Relaxed surfaces of GeTeAl2 (I-42d)

Miller indices refer to the conventional cell with roughly a = 5.9 Å, c = 11.9 Å. A slab's termination, or an adsorbate's site, needn't be the most stable one. Unless it was free, the lattice is the bulk crystal's, which may come from another functional.

A (110) slab (12 Al, 6 Ge and 6 Te atoms), relaxed in r2SCAN:
24
Lattice="7.3256 0 0 -2.4402 6.9073 0 0 0 25.2018" pbc="T T F"
Ge -1.153 3.278 6.9
Te 3.676 0.046 7.228
Al -0.953 5.53 7.771
Al 4.002 2.695 7.915
Al -0.001 2.819 9.058
Te 7.258 0.066 9.43
Ge 2.324 3.537 9.461
Al 2.253 5.988 9.562
Al 3.448 2.514 11.409
Ge 3.603 0.065 11.529
Te 6.029 3.496 11.483
Al -1.169 6.235 11.751
Al 2.493 6.235 13.451
Ge 7.265 0.065 13.673
Te 2.366 3.496 13.719
Al -0.215 2.514 13.793
Al -1.41 5.988 15.64
Ge 5.987 3.537 15.741
Te 3.595 0.066 15.772
Al 3.662 2.819 16.144
Al 0.339 2.695 17.287
Al 2.709 5.53 17.431
Te 0.013 0.046 17.974
Ge 2.509 3.278 18.302

A (102) slab (20 Al, 10 Ge and 10 Te atoms), relaxed in r2SCAN:
40
Lattice="5.9824 0 0 0 16.9185 0 0 0 23.0856" pbc="T T F"
Ge 3.257 6.421 6.937
Ge 3.102 10.636 6.907
Te 3.002 2.15 7.233
Te 2.949 14.804 7.22
Al 2.115 8.528 7.663
Al 1.946 4.592 7.785
Al 1.718 12.382 7.902
Al 1.632 0.006 8.008
Al 4.293 10.739 9.062
Al 4.041 6.412 9.302
Te 5.884 8.473 9.354
Ge 5.815 12.65 9.412
Al 4.592 14.764 9.393
Te 5.86 4.261 9.466
Ge 5.772 16.912 9.521
Al 4.361 1.985 9.628
Al 1.364 0.16 11.442
Al 1.668 4.229 11.543
Ge 2.895 6.359 11.49
Te 2.884 10.581 11.525
Al 1.082 12.688 11.543
Ge 2.895 2.1 11.595
Al 1.364 8.298 11.644
Te 2.884 14.796 11.56
Al 4.361 6.473 13.458
Te 5.86 4.197 13.62
Ge 5.772 8.465 13.564
Al 4.592 10.613 13.692
Ge 5.815 12.726 13.673
Te 5.884 16.904 13.732
Al 4.041 2.046 13.784
Al 4.293 14.638 14.024
Al 1.632 8.453 15.078
Al 1.718 12.995 15.183
Al 1.946 3.866 15.301
Al 2.115 16.848 15.422
Te 3.002 6.309 15.853
Te 2.949 10.573 15.865
Ge 3.257 2.037 16.149
Ge 3.102 14.741 16.178

A (101) slab (24 Al, 12 Ge and 12 Te atoms), relaxed in r2SCAN with the first 22 atoms held:
48
Lattice="5.9824 0 0 0 13.3742 0 0 0 30.3116" pbc="T T F"
Al 4.487 4.795 11.58
Al 1.496 11.482 11.58
Te 0 2.673 12.481
Te 2.991 9.36 12.481
Al 4.228 0.667 13.149
Al 1.237 7.354 13.149
Te 2.991 5.348 13.818
Te 0 12.035 13.818
Al 1.496 3.226 14.719
Al 4.487 9.913 14.719
Ge 2.991 1.335 15.156
Ge 0 8.022 15.156
Al 4.746 6.016 15.825
Al 1.755 12.703 15.825
Ge 0 4.01 16.493
Ge 2.991 10.697 16.493
Al 4.487 2.119 16.931
Al 1.496 8.806 16.931
Te 2.991 6.684 17.831
Te 0 13.371 17.831
Al 1.237 4.678 18.5
Al 4.228 11.365 18.5
Te 0.207 5.238 7.03
Te 5.949 1.168 8.333
Te 3.147 8.097 8.327
Al 4.807 3.582 8.371
Al 2.323 10.631 8.721
Al 1.508 6.017 9.195
Al 4.44 12.502 9.41
Ge 2.918 4.041 9.811
Ge 0.048 10.656 9.75
Al 1.66 1.964 10.347
Al 4.799 8.574 10.357
Ge 0.078 6.627 11.128
Ge 2.943 0.017 11.158
Te 2.998 2.647 19.13
Te 0.019 9.366 19.217
Al 1.437 0.591 20.094
Al 4.389 7.304 20.195
Ge 5.891 5.37 20.471
Ge 2.919 11.994 20.535
Al 2.132 9.665 20.989
Al 4.657 3.364 21.255
Al 4.681 13.241 21.688
Al 1.846 5.977 21.842
Ge 0.3 1.613 22.057
Ge 3.253 7.971 22.304
Te 2.72 3.78 23.019

A (101) slab (24 Al, 12 Ge and 12 Te atoms), relaxed in r2SCAN with the first 22 atoms held:
48
Lattice="5.9824 0 0 0 13.3742 0 0 0 30.3116" pbc="T T F"
Al 4.487 4.795 11.58
Al 1.496 11.482 11.58
Te 0 2.673 12.481
Te 2.991 9.36 12.481
Al 4.228 0.667 13.149
Al 1.237 7.354 13.149
Te 2.991 5.348 13.818
Te 0 12.035 13.818
Al 1.496 3.226 14.719
Al 4.487 9.913 14.719
Ge 2.991 1.335 15.156
Ge 0 8.022 15.156
Al 4.746 6.016 15.825
Al 1.755 12.703 15.825
Ge 0 4.01 16.493
Ge 2.991 10.697 16.493
Al 4.487 2.119 16.931
Al 1.496 8.806 16.931
Te 2.991 6.684 17.831
Te 0 13.371 17.831
Al 1.237 4.678 18.5
Al 4.228 11.365 18.5
Te 0.197 5.245 7.036
Te 5.947 1.168 8.335
Te 3.145 8.09 8.325
Al 4.804 3.578 8.374
Al 2.326 10.621 8.731
Al 1.509 6.018 9.197
Al 4.439 12.499 9.417
Ge 0.05 10.654 9.744
Ge 2.914 4.039 9.812
Al 1.658 1.963 10.35
Al 4.796 8.576 10.357
Ge 0.075 6.629 11.128
Ge 2.943 0.019 11.159
Te 3 2.649 19.137
Te 0.019 9.365 19.216
Al 1.412 0.607 20.112
Al 4.4 7.293 20.195
Ge 5.898 5.352 20.48
Ge 2.908 12.012 20.515
Al 2.142 9.689 20.978
Al 4.689 3.322 21.27
Al 4.673 13.274 21.646
Al 1.865 5.949 21.851
Ge 0.32 1.578 22.132
Ge 3.237 7.973 22.285
Te 2.761 3.79 23.037

A (211) slab (16 Al, 8 Ge and 8 Te atoms), relaxed in r2SCAN with the first 13 atoms held:
32
Lattice="7.3256 0 0 -0.0025 11.1912 0 0 0 24.151" pbc="T T F"
Al 0.104 6.986 10.18
Te 1.22 2.398 10.394
Al 5.998 3.266 10.946
Te -0.003 9.592 11.046
Al 4.775 10.599 11.26
Ge 6.103 5.595 11.699
Al 3.767 6.325 11.799
Ge 4.883 1.598 12.352
Al 2.547 2.19 12.791
Te 3.66 8.793 13.005
Al 1.112 9.661 13.557
Te 2.44 4.796 13.657
Al 7.218 5.803 13.871
Ge 7.183 10.488 6.956
Te 6.396 7.87 7.721
Al 5.268 0.414 8.051
Te 5.136 3.144 8.278
Al 3.979 8.147 8.702
Ge 3.462 10.449 9.143
Al 1.103 11.058 9.083
Al 2.921 4.103 9.274
Ge 2.484 6.438 9.645
Ge 1.25 0.814 14.401
Al 6.215 1.567 14.477
Ge 7.181 8.042 14.956
Al 4.784 8.476 15.617
Te 6.324 3.989 15.672
Al 2.971 1.805 15.919
Al 3.717 4.512 16.103
Te 4.936 0.026 16.387
Al 1.722 7.425 16.365
Ge 3.8 6.807 17.339
